Relaxed surfaces of Sb4AsTe7 (P-3m1)

Miller indices refer to the conventional cell with roughly a = 4.4 Å, c = 23.4 Å. A slab's termination, or an adsorbate's site, needn't be the most stable one. Unless it was free, the lattice is the bulk crystal's, which may come from another functional.

A (0001) slab (1 As, 4 Sb and 7 Te atoms), relaxed in r2SCAN+D4 with the first 6 atoms held:
12
Lattice="4.3305 0 0 -2.1653 3.7503 0 0 0 34.7744" pbc="T T F"
Sb 2.165 1.25 12.727
Te 0 2.5 14.406
Te 0 0 17.333
Sb 2.165 1.25 18.973
Te 0 2.5 20.907
As 0 0 22.484
Te 2.165 1.25 7.146
Sb 0 2.5 8.808
Te 0 0 10.775
Te 2.165 1.25 24.067
Sb 0 2.5 26.009
Te 0 0 27.638

A (10-14) slab (4 As, 16 Sb and 28 Te atoms), relaxed in r2SCAN+D4 with the first 12 atoms held:
48
Lattice="4.3305 0 0 0 27.8139 0 0 0 26.856" pbc="T T F"
Te 0 24.06 13.222
Te 0 19.702 13.4
Sb 2.165 22.005 13.39
Te 2.165 8.201 13.456
Sb 0 1.474 13.601
Te 2.165 3.793 13.602
Sb 0 6.113 13.603
As 2.165 17.7 13.602
Te 2.165 27.199 13.748
Sb 2.165 13.396 13.814
Te 0 15.698 13.805
Te 0 11.34 13.982
Te 2.165 12.196 7.085
Te 0 19.813 7.21
Te 2.165 7.714 7.278
Te 2.165 3.305 7.448
Sb 0 5.546 7.442
Sb 0 10.314 7.399
As 2.165 21.359 7.47
Te 0 15.248 7.624
Sb 2.165 17.163 7.729
Te 2.165 25.976 9.927
Sb 2.165 3.126 10.242
Te 2.165 21.493 10.164
Te 0 5.654 10.309
Sb 2.165 7.986 10.296
Te 0 10.111 10.266
Sb 0 24.141 10.305
Te 0 1.129 10.461
As 0 19.655 10.488
Te 2.165 17.565 10.646
Te 2.165 13.195 10.841
Sb 0 15.239 10.843
Te 2.165 22.113 16.259
Sb 2.165 3.91 16.488
Te 0 6.101 16.45
Te 0 1.734 16.591
Sb 0 19.988 16.564
Sb 2.165 26.998 16.601
Te 2.165 17.77 16.787
Te 0 25.086 16.794
Sb 0 11.124 16.865
Te 2.165 13.693 17.042
Te 2.165 9.266 17.084
As 0 15.479 17.152
Te 0 20.244 19.386
Te 0 15.846 19.725
Sb 2.165 18.088 19.682

A (10-13) slab (8 As, 32 Sb and 56 Te atoms), relaxed in r2SCAN+D4 with the first 38 atoms held:
96
Lattice="8.661 0 0 2.1653 25.9838 0 0 0 27.8021" pbc="T T F"
Te 4.331 14.913 11.53
Te 8.661 14.913 11.53
Te 2.165 18.093 11.671
Te 6.496 18.093 11.671
Sb 2.165 12.859 11.93
Sb 6.496 12.859 11.93
Te 4.331 10.556 12.211
Te 8.661 10.556 12.211
Sb 2.165 8.253 12.492
Sb 6.496 8.253 12.492
Te 2.165 3.019 12.751
Te 6.496 3.019 12.751
Te 4.331 6.199 12.891
Te 8.661 6.199 12.891
Sb 4.331 0.999 13.167
Sb 8.661 0.999 13.167
Te 4.331 24.698 13.457
Te 8.661 24.698 13.457
As 2.165 22.736 13.901
As 6.496 22.736 13.901
Te 4.331 20.774 14.345
Te 8.661 20.774 14.345
Sb 2.165 18.489 14.635
Sb 6.496 18.489 14.635
Te 2.165 13.289 14.911
Te 6.496 13.289 14.911
Te 4.331 16.469 15.051
Te 8.661 16.469 15.051
Sb 4.331 11.235 15.311
Sb 8.661 11.235 15.311
Te 2.165 8.932 15.591
Te 6.496 8.932 15.591
Sb 4.331 6.629 15.872
Sb 8.661 6.629 15.872
Te 4.331 1.395 16.131
Te 8.661 1.395 16.131
Te 2.165 4.575 16.272
Te 6.496 4.575 16.272
As 2.165 25.473 6.99
Te 4.207 24.037 7.571
Te 8.788 24.036 7.573
Sb 2.162 21.672 7.926
Sb 6.493 21.37 7.953
Te 2.166 16.516 8.124
Te 6.496 16.522 8.139
Te 4.322 19.585 8.318
Te 8.669 19.588 8.316
Sb 4.335 14.687 8.65
Sb 8.66 14.687 8.65
Te 2.166 12.166 8.882
Te 6.496 12.164 8.884
Sb 4.333 10.087 9.329
Sb 8.665 10.09 9.328
Te 4.327 4.743 9.437
Te 8.659 4.717 9.428
Te 2.164 7.885 9.666
Te 6.497 7.885 9.665
Sb 2.18 2.903 9.859
Sb 6.484 2.904 9.859
Te 4.331 0.325 10.026
Te 8.661 0.332 10.091
As 8.683 24.545 10.342
As 4.322 24.551 10.337
Te 6.496 22.339 10.75
Te 2.164 22.354 10.806
Sb 4.341 20.106 11.328
Sb 8.651 20.11 11.328
Sb 4.32 25.366 16.474
Sb 8.671 25.362 16.474
Te 6.497 23.118 16.996
Te 2.165 23.133 17.053
As 4.339 20.921 17.465
As 8.639 20.926 17.46
Te 6.496 19.156 17.711
Te 2.165 19.163 17.777
Sb 4.316 16.585 17.943
Sb 8.673 16.584 17.943
Te 4.331 11.603 18.136
Te 8.66 11.602 18.137
Te 2.168 14.745 18.365
Te 6.498 14.771 18.374
Sb 2.162 9.4 18.473
Sb 6.491 9.398 18.474
Te 4.33 7.322 18.92
Te 8.661 7.323 18.919
Sb 2.161 4.8 19.152
Sb 6.497 4.801 19.152
Te 4.339 25.886 19.484
Te 8.654 25.884 19.486
Te 4.33 2.972 19.678
Te 8.66 2.965 19.663
Sb 2.168 24.101 19.849
Sb 6.499 23.799 19.876
Te 4.454 21.434 20.231
Te 8.534 21.436 20.229
As 6.496 19.999 20.812

A (10-13) slab (4 As, 16 Sb and 28 Te atoms), relaxed in r2SCAN+D4 with the first 18 atoms held:
48
Lattice="4.3305 0 0 2.1653 25.9838 0 0 0 27.5127" pbc="T T F"
Te 2.165 5.684 11.477
Sb 4.331 3.382 11.758
Te 2.165 24.131 12.017
Te 2.165 1.327 12.158
Sb 4.331 22.111 12.434
Te 2.165 19.827 12.723
As 4.331 17.864 13.167
Te 2.165 15.902 13.612
Sb 4.331 13.617 13.901
Te 4.331 8.418 14.177
Te 2.165 11.598 14.318
Sb 2.165 6.363 14.577
Te 4.331 4.06 14.858
Sb 2.165 1.758 15.138
Te 4.331 22.507 15.398
Te 2.165 25.687 15.538
Sb 2.165 20.487 15.814
Te 4.331 18.203 16.104
Sb 4.331 16.694 7.352
Te 4.331 11.743 7.451
Te 2.165 14.808 7.504
Sb 2.165 9.887 7.965
Te 4.331 7.347 8.12
Sb 2.165 5.222 8.59
Te 4.331 25.758 8.662
Te 4.331 3.044 8.912
Sb 2.165 23.945 9.138
Te 4.331 21.334 9.29
As 2.165 19.663 9.882
Te 4.331 17.42 10.205
Sb 2.165 15.212 10.703
Te 2.165 10.075 10.844
Te 4.331 13.151 11.018
Sb 4.331 8.007 11.118
As 2.165 16.14 16.948
Te 4.331 14.193 17.16
Te 2.165 6.702 17.412
Sb 2.165 11.659 17.391
Sb 4.331 4.51 17.744
Te 4.331 9.8 17.725
Te 2.165 2.415 18.171
Sb 2.165 25.866 18.411
Te 2.165 20.909 18.643
Te 4.331 23.999 18.823
Sb 4.331 18.882 19.094
Te 2.165 16.638 19.5
As 4.331 14.184 19.872
Te 2.165 12.588 20.323

A (11-26) slab (6 As, 24 Sb and 42 Te atoms), relaxed in r2SCAN+D4 with the first 28 atoms held:
72
Lattice="7.5007 0 0 0 26.7834 0 0 0 25.6387" pbc="T T F"
Te 5 21.86 10.744
Sb 2.5 4.331 10.925
Sb 1.25 8.799 10.927
Te 6.251 18.053 11.108
Te 0 13.877 11.268
Te 6.251 10.267 11.741
Sb 2.5 23.552 11.682
Te 0 6.04 11.873
As 3.75 19.431 11.873
Te 1.25 1.813 12.004
Sb 5 15.311 12.063
Te 0 24.986 12.478
Te 1.25 20.81 12.637
Sb 6.251 3.281 12.818
Sb 5 7.749 12.82
Te 2.5 17.003 13.001
Te 3.75 12.827 13.161
Te 2.5 9.217 13.635
Sb 6.251 22.501 13.575
Te 3.75 4.989 13.766
As 0 18.381 13.766
Te 5 0.762 13.897
Sb 1.25 14.261 13.957
Te 3.75 23.936 14.371
Te 5 19.76 14.531
Sb 2.5 2.23 14.712
Sb 1.25 6.698 14.714
Te 6.251 15.952 14.895
Te 6.276 20.142 7.436
Sb 1.084 11.043 7.538
Te 0.129 16.066 7.564
Te 0.116 8.448 8.001
Te 6.183 12.365 8.068
As 4.064 21.375 8.197
Sb 2.499 25.988 8.243
Sb 5.282 17.403 8.289
Te 1.306 4.003 8.39
Te 2.413 19.375 8.677
Te 0.022 0.318 8.756
Te 1.359 23.243 8.751
Sb 5.147 9.873 9.119
Sb 6.417 5.272 9.278
Te 3.754 14.894 9.378
As 0.278 20.688 9.738
Sb 6.457 24.655 9.807
Te 4.941 2.907 9.966
Te 2.474 11.345 10.045
Te 3.76 7.137 10.184
Sb 1.301 16.24 10.158
Te 3.748 26.114 10.766
Te 0.003 11.699 14.873
Te 7.491 3.893 15.455
Sb 2.45 21.573 15.481
Te 1.276 26.468 15.594
Te 6.31 8.122 15.673
Sb 4.794 13.158 15.832
As 3.472 17.125 15.901
Te 7.497 22.919 16.261
Sb 4.834 5.757 16.36
Sb 6.104 1.156 16.519
Te 3.728 10.711 16.883
Te 2.391 14.57 16.888
Te 1.337 18.438 16.962
Te 2.444 7.026 17.249
Sb 1.251 11.825 17.396
As 7.187 16.438 17.442
Sb 5.969 20.41 17.35
Te 3.634 2.581 17.638
Te 5.068 25.448 17.571
Te 3.622 21.746 18.074
Sb 2.666 26.769 18.1
Te 4.975 17.67 18.203

A (21-33) slab (8 As, 32 Sb and 56 Te atoms), relaxed in r2SCAN+D4 with the first 36 atoms held:
96
Lattice="11.4575 0 0 0.8184 23.8045 0 0 0 25.4956" pbc="T T F"
Sb 4.91 19.422 10.707
Te 9.821 14.759 10.82
Te 7.366 17.724 10.879
Sb 0.818 13.023 10.985
Te 3.274 11.016 11.101
Sb 5.729 9.009 11.217
Te 10.639 4.308 11.324
Te 8.184 7.273 11.382
Sb 1.637 2.61 11.496
Te 4.092 0.623 11.615
As 7.366 22.792 11.799
Te 9.821 21.156 11.982
Sb 0.818 19.169 12.101
Te 5.729 14.506 12.215
Te 3.274 17.471 12.273
Sb 8.184 12.77 12.38
Te 10.639 10.763 12.496
Sb 1.637 8.756 12.612
Te 6.547 4.055 12.719
Te 4.092 7.019 12.777
Sb 9.002 2.357 12.891
Te 11.457 0.369 13.01
As 3.274 22.538 13.193
Te 5.729 20.903 13.377
Sb 8.184 18.916 13.496
Te 1.637 14.253 13.61
Te 10.639 17.217 13.668
Sb 4.092 12.517 13.775
Te 6.547 10.51 13.891
Sb 9.002 8.503 14.007
Te 2.455 3.802 14.113
Te 11.457 6.766 14.171
Sb 4.91 2.104 14.285
Te 7.366 0.116 14.405
As 10.639 22.285 14.588
Te 1.637 20.65 14.771
Te 11.345 5.164 7.255
Te 4.891 1.429 7.46
Sb 2.385 3.915 7.466
Te 10.678 22.019 7.878
As 7.974 23.593 7.877
Sb 1.716 19.729 8.033
Te 6.446 15.339 8.106
Te 4.166 18.32 8.203
Te 11.513 11.662 8.399
Sb 8.784 13.653 8.385
Te 7.397 4.823 8.489
Te 1.083 1.354 8.568
Sb 2.587 9.444 8.645
Sb 9.781 3.338 8.741
Te 5.015 7.961 8.693
Te 6.577 21.658 8.849
As 4.208 23.7 8.995
Sb 9.125 19.93 9.338
Te 7.426 11.42 9.42
Te 2.361 15.002 9.49
Te 11.477 17.983 9.461
Sb 4.803 13.614 9.608
Sb 9.951 9.797 9.836
Sb 5.78 2.993 10.004
Te 3.244 4.712 10.032
Te 0.898 7.662 10.036
As 11.695 23.16 9.99
Te 8.031 0.827 10.252
Te 2.349 21.371 10.391
Te 8.928 14.03 14.878
Te 6.517 16.874 15.006
Sb 3.993 18.578 15.039
Sb 11.387 12.565 15.191
Te 2.457 10.352 15.349
Te 9.687 3.568 15.419
Sb 0.721 1.757 15.545
Te 7.353 6.522 15.539
Sb 4.816 8.222 15.606
Te 3.892 23.656 15.801
As 6.411 21.566 16.025
Sb 11.482 18.123 16.282
Te 8.791 20.245 16.377
Te 4.841 13.637 16.48
Te 2.432 16.669 16.505
Sb 7.18 11.504 16.587
Te 5.614 3.13 16.819
Sb 0.884 7.676 16.779
Sb 8.06 1.784 16.925
Te 9.742 9.827 16.923
Te 3.303 6.226 17.015
Te 11.398 23.328 16.986
As 2.313 22.076 17.134
Sb 7.458 17.908 17.491
Te 4.883 20.104 17.522
Te 0.682 13.482 17.731
Sb 3.07 11.865 17.751
Te 9.838 16.377 17.766
Sb 8.409 7.596 17.975
Te 5.665 9.66 18.079
Te 10.741 5.891 18.226

A (11-24) slab (6 As, 24 Sb and 42 Te atoms), relaxed in r2SCAN+D4 with the first 27 atoms held:
72
Lattice="7.5007 0 0 0 24.9717 0 0 0 26.2207" pbc="T T F"
Te 3.75 2.578 10.957
Te 0 9.482 11.202
As 0 21.968 11.202
Te 3.75 16.386 11.446
Te 5 23.446 11.748
Sb 5 11.315 11.879
Te 1.25 5.324 11.973
Sb 1.25 17.924 12.015
Sb 2.5 0.289 12.419
Te 2.5 12.889 12.462
Sb 6.251 6.898 12.555
Te 6.251 19.738 12.686
Te 0 1.827 12.988
Te 3.75 8.731 13.233
As 3.75 21.217 13.233
Te 0 15.635 13.477
Te 1.25 22.695 13.779
Sb 1.25 10.564 13.91
Te 5 4.573 14.003
Sb 5 17.173 14.046
Te 6.251 12.138 14.493
Sb 6.251 24.509 14.45
Sb 2.5 6.147 14.586
Te 2.5 18.987 14.717
Te 3.75 1.076 15.019
Te 0 7.98 15.263
As 0 20.466 15.263
Te 0.12 11.068 7.196
As 0.116 24.317 7.167
Te 3.901 17.861 7.41
Te 5.145 24.951 7.667
Sb 1.554 1.604 7.754
Te 1.496 6.948 7.966
Sb 1.51 19.141 8.019
Sb 4.936 12.91 8.12
Sb 6.802 8.729 8.45
Te 2.438 14.391 8.48
Te 6.361 21.245 8.711
Te 7.207 3.365 8.876
As 4.258 22.762 9.002
Te 3.843 10.495 9.057
Te 0.014 17.057 9.346
Te 1.346 24.365 9.52
Sb 1.321 12.11 9.697
Sb 5.052 18.655 9.902
Te 5.045 6.016 10.089
Sb 6.118 1.235 10.396
Sb 2.598 7.454 10.502
Te 2.452 20.441 10.464
Te 6.235 13.673 10.564
Te 3.737 14.827 15.494
Te 1.265 3.705 15.834
Sb 4.982 9.93 15.896
Te 5.083 22.035 15.972
Sb 1.141 16.386 16.253
Sb 6.125 5.249 16.559
Te 2.445 11.345 16.606
Sb 2.42 23.646 16.604
Te 6.133 18.044 16.858
Te 7.497 0.351 17.167
Te 3.717 6.902 17.443
As 3.283 19.512 17.381
Te 0.026 14.152 17.517
Te 1.148 21.142 17.742
Sb 0.954 9.15 17.756
Te 4.988 2.989 17.938
Sb 5.035 15.571 17.894
Sb 2.609 4.441 18.259
Te 6.17 10.553 18.472
Sb 6.03 23.239 18.473
Te 2.395 17.515 18.71
Te 3.589 24.469 19.063

A (12-32) slab (8 As, 32 Sb and 56 Te atoms), relaxed in r2SCAN+D4 with the first 42 atoms held:
96
Lattice="11.4575 0 0 3.2736 23.5926 0 0 0 28.1829" pbc="T T F"
Te 4.092 8.644 11.948
Sb 11.457 20.562 11.933
As 10.639 0.511 11.981
Sb 1.637 4.053 12.028
Te 6.547 12.307 11.981
Te 9.002 15.971 12.013
Te 13.913 18.99 12.6
Te 4.91 22.595 12.639
Te 4.092 2.19 12.729
Sb 9.002 10.424 12.684
Sb 11.457 14.361 12.684
Te 6.547 5.795 12.769
Sb 7.366 20.732 13.341
As 6.547 0.681 13.388
Sb 9.002 4.223 13.435
Te 11.457 8.814 13.355
Te 2.455 12.478 13.388
Te 4.91 16.141 13.42
Te 9.821 19.16 14.007
Te 12.276 22.766 14.046
Te 11.457 2.36 14.137
Sb 4.91 10.595 14.092
Sb 7.366 14.531 14.091
Te 2.455 5.965 14.176
Sb 3.274 20.902 14.748
As 2.455 0.852 14.795
Sb 4.91 4.394 14.842
Te 7.366 8.985 14.763
Te 9.821 12.648 14.795
Te 12.276 16.311 14.828
Te 5.729 19.331 15.414
Te 7.366 2.53 15.544
Sb 12.276 10.765 15.499
Sb 3.274 14.701 15.498
Te 8.184 22.936 15.454
Te 9.821 6.135 15.583
As 9.821 1.022 16.202
Sb 0.818 4.564 16.25
Te 3.274 9.155 16.17
Te 5.729 12.818 16.202
Te 8.184 16.482 16.235
Sb 10.639 21.073 16.155
Te 11.38 5.366 7.368
Sb 2.302 3.871 7.932
Te 9.761 15.729 7.965
Te 4.885 1.796 8.515
Te 7.356 5.341 8.541
Sb 12.024 14.096 8.625
Sb 9.783 4.092 9.248
Te 3.32 12.083 9.169
Te 5.677 15.758 9.191
As 10.768 23.561 9.529
Te 1.004 1.989 9.712
Sb 8.094 14.402 9.77
Te 3.269 5.585 9.966
Te 13.081 22.366 9.99
Sb 5.823 10.036 10.174
Te 10.704 12.25 10.294
As 3.428 0.758 10.382
Sb 5.786 3.941 10.458
Te 8.284 8.657 10.615
Te 13.083 15.858 10.608
Sb 4.203 20.301 10.769
Sb 1.779 10.742 11.139
Sb 4.149 14.234 11.069
Te 9.101 22.414 11.152
Te 6.608 18.95 11.263
Te 8.124 2.001 11.447
Te 10.643 5.746 11.453
Te 13.091 19.38 16.729
Te 4.152 23.125 16.736
Te 5.668 6.176 16.92
Te 3.175 2.712 17.031
Sb 10.497 14.383 17.044
Sb 8.127 10.891 17.114
Sb 8.073 4.825 17.414
Te 10.65 9.267 17.575
Te 3.992 16.468 17.567
Sb 6.49 21.184 17.725
As 5.575 0.775 17.801
Te 13.03 12.876 17.889
Sb 6.453 15.09 18.008
Te 10.653 2.76 18.193
Te 9.007 19.541 18.217
Sb 4.181 10.724 18.413
Te 11.272 23.137 18.47
As 1.507 1.565 18.654
Sb 13.95 21.034 18.935
Te 6.599 9.368 18.992
Te 8.956 13.043 19.014
Sb 11.71 11.03 19.558
Te 4.92 19.784 19.642
Te 7.39 23.329 19.668
Te 2.515 9.396 20.218
Sb 9.974 21.254 20.251
Te 12.353 19.76 20.815

A (21-30) slab (8 As, 32 Sb and 56 Te atoms), relaxed in r2SCAN+D4 with the first 40 atoms held:
96
Lattice="11.4575 0 0 0 23.4216 0 0 0 27.0375" pbc="T T F"
As 10.639 0 11.392
Te 10.639 5.151 11.392
Te 10.639 11.711 11.392
Te 10.639 18.271 11.392
Sb 1.637 3.511 11.865
Sb 1.637 9.757 11.865
Te 1.637 15.344 11.865
Te 1.637 21.845 11.865
Te 4.092 1.576 12.337
Te 4.092 8.078 12.337
Sb 4.092 13.665 12.337
Sb 4.092 19.911 12.337
As 6.547 0 12.81
Te 6.547 5.151 12.81
Te 6.547 11.711 12.81
Te 6.547 18.271 12.81
Sb 9.002 3.511 13.282
Sb 9.002 9.757 13.282
Te 9.002 15.344 13.282
Te 9.002 21.845 13.282
Te 0 1.576 13.755
Te 0 8.078 13.755
Sb 0 13.665 13.755
Sb 0 19.911 13.755
As 2.455 0 14.227
Te 2.455 5.151 14.227
Te 2.455 11.711 14.227
Te 2.455 18.271 14.227
Sb 4.91 3.511 14.7
Sb 4.91 9.757 14.7
Te 4.91 15.344 14.7
Te 4.91 21.845 14.7
Te 7.366 1.576 15.172
Te 7.366 8.078 15.172
Sb 7.366 13.665 15.172
Sb 7.366 19.911 15.172
As 9.821 0 15.645
Te 9.821 5.151 15.645
Te 9.821 11.711 15.645
Te 9.821 18.271 15.645
Te 11.333 5.193 7.241
Te 2.336 15.491 7.71
Sb 2.329 3.801 7.768
Te 4.903 1.661 8.105
Sb 4.659 13.892 8.262
Te 7.356 5.128 8.491
Te 7.396 11.834 8.545
As 7.493 23.216 8.894
Sb 9.762 3.747 9.026
Te 9.763 15.407 8.968
Te 9.83 21.956 9.21
Te 1.043 1.723 9.305
Sb 9.986 9.76 9.263
Sb 0.728 14.005 9.465
Te 0.945 8.281 9.576
Te 3.34 11.863 9.698
Sb 0.933 19.778 9.726
As 3.446 0.411 9.856
Te 3.282 5.287 10.003
Te 3.342 18.393 10.059
Sb 5.767 3.575 10.271
Te 5.831 21.829 10.334
Sb 5.888 10.254 10.368
Te 5.726 15.399 10.455
Sb 8.232 13.711 10.682
Te 8.269 8.21 10.875
Sb 8.216 19.973 10.939
Te 8.113 1.527 11.043
Te 0.889 21.895 15.995
Sb 0.786 3.449 16.099
Te 0.733 15.212 16.162
Sb 0.77 9.711 16.355
Te 3.276 8.023 16.582
Te 3.172 1.593 16.704
Sb 3.114 13.168 16.669
Sb 3.236 19.847 16.767
Te 5.66 5.029 16.979
Te 5.72 18.135 17.035
As 5.556 23.011 17.182
Sb 8.069 3.644 17.311
Te 5.662 11.558 17.339
Te 8.058 15.141 17.461
Sb 8.274 9.416 17.572
Te 7.959 21.698 17.732
Te 10.63 1.465 17.827
Sb 10.473 13.662 17.775
Sb 10.698 19.674 18.012
As 1.509 0.206 18.143
Te 10.696 8.014 18.069
Te 1.607 11.588 18.492
Te 1.646 18.293 18.547
Sb 4.344 9.529 18.775
Te 4.099 21.761 18.932
Te 6.667 7.93 19.328
Sb 6.673 19.621 19.27
Te 9.127 18.229 19.797

A (21-32) slab (8 As, 32 Sb and 56 Te atoms), relaxed in r2SCAN+D4 with the first 39 atoms held:
96
Lattice="11.4575 0 0 -3.2736 23.5926 0 0 0 26.8277" pbc="T T F"
Te 8.184 7.565 11.244
Sb 0.818 19.483 11.259
Te 10.639 4.602 11.362
Te 3.274 17.798 11.531
Sb 1.637 2.917 11.634
Te 5.729 14.835 11.648
Te 4.092 0.94 11.87
Sb 8.184 13.112 11.916
Te -0.818 11.115 12.15
As 3.274 22.911 12.15
Sb 1.637 9.118 12.384
Te 5.729 21.289 12.43
Te 4.092 7.395 12.652
Sb 8.184 19.313 12.666
Te 6.547 4.432 12.769
Te -0.818 17.628 12.938
Sb 9.002 2.747 13.041
Te 1.637 14.665 13.056
Te 0 0.77 13.278
Sb 4.092 12.941 13.323
Te 6.547 10.945 13.557
As -0.818 22.741 13.557
Sb 9.002 8.948 13.791
Te 1.637 21.119 13.837
Te 0 7.225 14.059
Sb 4.092 19.142 14.073
Te 2.455 4.262 14.176
Te 6.547 17.457 14.345
Sb 4.91 2.577 14.448
Te 9.002 14.494 14.463
Te 7.366 0.6 14.685
Sb 0 12.771 14.73
Te 2.455 10.774 14.964
As 6.547 22.571 14.964
Sb 4.91 8.778 15.199
Te -2.455 20.949 15.244
Te 7.366 7.054 15.466
Sb 0 18.972 15.481
Te 9.821 4.091 15.583
Te -0.099 5.188 7.254
Sb 2.378 3.853 7.554
Te 4.905 1.52 7.679
As 4.094 23.271 8.211
Te 6.538 21.906 8.31
Te 7.375 4.909 8.46
Sb -2.368 19.598 8.598
Te 1.052 1.499 8.826
Sb 9.793 3.484 8.842
Te 0.065 18.21 8.816
Te 2.365 15.235 8.89
As 3.415 0.092 9.27
Sb 4.701 13.572 9.284
Te 7.429 11.567 9.428
Te 2.534 21.618 9.422
Sb 9.895 9.326 9.829
Sb 5.001 19.788 9.904
Te 3.279 4.906 10.021
Te 0.906 7.905 9.954
Sb 5.782 3.171 10.063
Te 7.372 17.924 10.109
Te -1.726 15.001 10.314
Te 3.334 11.411 10.448
As 7.487 23.183 10.442
Te 8.1 1.055 10.541
Sb 0.722 13.614 10.507
Te -1.76 21.389 10.828
Sb 5.858 9.793 10.97
Te 4.846 14.339 15.744
Te 2.45 17.18 15.667
Sb 0.78 2.323 15.768
Te 3.12 0.384 16.079
Sb 7.306 12.894 16.141
Te 9.833 10.685 16.394
As 2.325 21.937 16.467
Sb 0.745 8.572 16.816
Te 5.652 3.802 16.889
Te 3.267 6.858 16.862
Sb 7.449 18.502 16.888
Te 4.71 20.62 16.858
Sb 8.077 2.411 17.081
Te -1.571 17.13 17.112
Te 10.619 0.166 17.309
Te 0.753 14.034 17.36
As -1.767 22.526 17.526
Sb 3.088 11.912 17.591
Sb 8.27 8.106 17.999
Te 5.656 10.249 18.02
Te 0.815 20.524 18.001
Sb 3.403 18.358 18.092
Te -0.764 6.661 18.319
Te 5.798 16.846 18.465
Te 8.074 13.969 18.61
Sb -1.015 12.342 18.729
Sb 4.35 8.079 19.221
Te 1.579 10.161 19.197
Te 6.675 6.415 19.56
